Relaxed point defects in N9Y6Hf5 (R-3m)

Each is one defect in a periodic cell, named by the atoms that it adds and removes. Nearby atoms may have rearranged, and its site needn't be the most stable one. Unless it was free, the lattice is the bulk crystal's, which may come from another functional.

O in place of one N atom (Hf35N62OY42), relaxed in r2SCAN:
140
Lattice="8.3614 2.8965 0 1.6723 8.6894 0 1.6723 0.9655 29.9599" pbc="T T T"
O 0 0 0
N 1.665 2.877 0
N 5.037 2.9 0
N 3.332 5.809 0
N 6.702 5.777 0
N 4.996 8.686 0
N 8.369 8.709 0
Y 3.34 1.932 1.43
Y 1.675 4.831 1.43
Y 5.018 4.823 1.43
Y 6.689 7.724 1.43
Y 8.361 4.851 1.455
Y 3.365 7.712 1.455
Y 8.341 10.608 1.455
N 1.666 0.961 2.864
N 3.344 3.862 2.878
N 6.695 3.859 2.864
N 8.358 6.746 2.866
N 1.671 6.765 2.864
N 5.007 6.767 2.866
N 6.701 9.659 2.866
Y 1.674 2.897 4.274
Y 5.015 2.898 4.274
Y 3.343 5.791 4.274
Y 6.685 5.794 4.275
Y 5.019 8.692 4.275
Y 8.362 8.686 4.275
Y 10.033 11.586 4.273
N 3.344 1.93 5.811
N 1.671 4.827 5.811
N 5.016 4.828 5.811
N 8.359 4.827 5.813
N 3.344 7.725 5.813
N 6.688 7.724 5.809
N 8.361 10.619 5.813
Hf 1.672 0.967 6.984
Hf 3.343 3.862 6.987
Hf 6.687 3.862 6.985
Hf 1.672 6.758 6.984
Hf 5.015 6.759 6.985
Hf 8.36 6.758 6.985
Hf 6.689 9.656 6.985
Hf 1.674 2.896 9.586
Hf 5.018 2.896 9.587
Hf 3.346 5.792 9.586
Hf 6.69 5.792 9.587
Hf 5.018 8.689 9.587
Hf 8.363 8.689 9.587
Hf 10.035 11.585 9.586
N 3.346 1.931 10.782
N 1.673 4.828 10.782
N 5.018 4.827 10.782
N 8.362 4.827 10.782
N 3.346 7.724 10.782
N 6.69 7.724 10.781
N 8.363 10.62 10.782
Y 1.673 0.965 12.229
Y 3.346 3.862 12.229
Y 6.69 3.862 12.229
Y 5.018 6.758 12.229
Y 8.362 6.758 12.228
Y 6.69 9.655 12.228
Y 10.035 9.655 12.229
N 1.672 2.896 13.775
N 5.017 2.896 13.775
N 3.345 5.793 13.775
N 6.689 5.793 13.775
N 5.017 8.689 13.775
N 8.362 8.689 13.775
N 10.034 11.586 13.775
Hf 3.345 1.931 14.98
Hf 1.672 4.827 14.98
Hf 5.017 4.827 14.98
Hf 8.361 4.827 14.98
Hf 3.344 7.724 14.98
Hf 6.689 7.724 14.98
Hf 8.361 10.62 14.98
N 1.672 0.966 16.185
N 3.344 3.862 16.185
N 6.689 3.862 16.185
N 5.017 6.759 16.185
N 8.361 6.759 16.185
N 6.689 9.655 16.185
N 10.033 9.655 16.185
Y 1.671 2.897 17.731
Y 5.016 2.897 17.731
Y 3.344 5.793 17.731
Y 6.688 5.793 17.731
Y 5.016 8.69 17.731
Y 8.36 8.69 17.731
Y 10.033 11.586 17.731
N 3.343 1.931 19.178
N 5.016 4.828 19.178
N 8.36 4.828 19.178
N 3.343 7.724 19.178
N 6.688 7.724 19.178
N 10.033 7.724 19.178
N 8.36 10.621 19.178
Hf 1.671 0.966 20.374
Hf 3.343 3.863 20.373
Hf 6.688 3.862 20.373
Hf 5.015 6.759 20.373
Hf 8.36 6.759 20.373
Hf 6.688 9.656 20.373
Hf 10.032 9.655 20.373
Hf 5.017 2.895 22.975
Hf 3.346 5.794 22.975
Hf 6.691 5.792 22.975
Hf 10.034 5.793 22.975
Hf 5.019 8.689 22.975
Hf 8.362 8.689 22.972
Hf 10.034 11.584 22.975
N 3.345 1.932 24.147
N 8.362 4.827 24.147
N 3.347 7.724 24.147
N 6.69 7.724 24.149
N 10.035 7.724 24.149
N 8.362 10.621 24.149
N 5.018 4.828 24.151
Y 1.673 0.965 25.687
Y 3.344 3.866 25.685
Y 6.687 3.859 25.685
Y 5.021 6.757 25.685
Y 8.363 6.76 25.686
Y 6.691 9.653 25.686
Y 10.032 9.654 25.686
N 5.005 2.893 27.094
N 3.348 5.805 27.094
N 6.699 5.784 27.094
N 10.035 5.786 27.096
N 5.011 8.692 27.096
N 8.362 8.689 27.082
N 10.04 11.59 27.096
Y 3.365 1.943 28.505
Y 5.017 4.827 28.53
Y 8.341 4.839 28.505
Y 3.345 7.7 28.505
Y 6.688 7.728 28.53
Y 10.031 7.72 28.53
Y 8.366 10.619 28.53
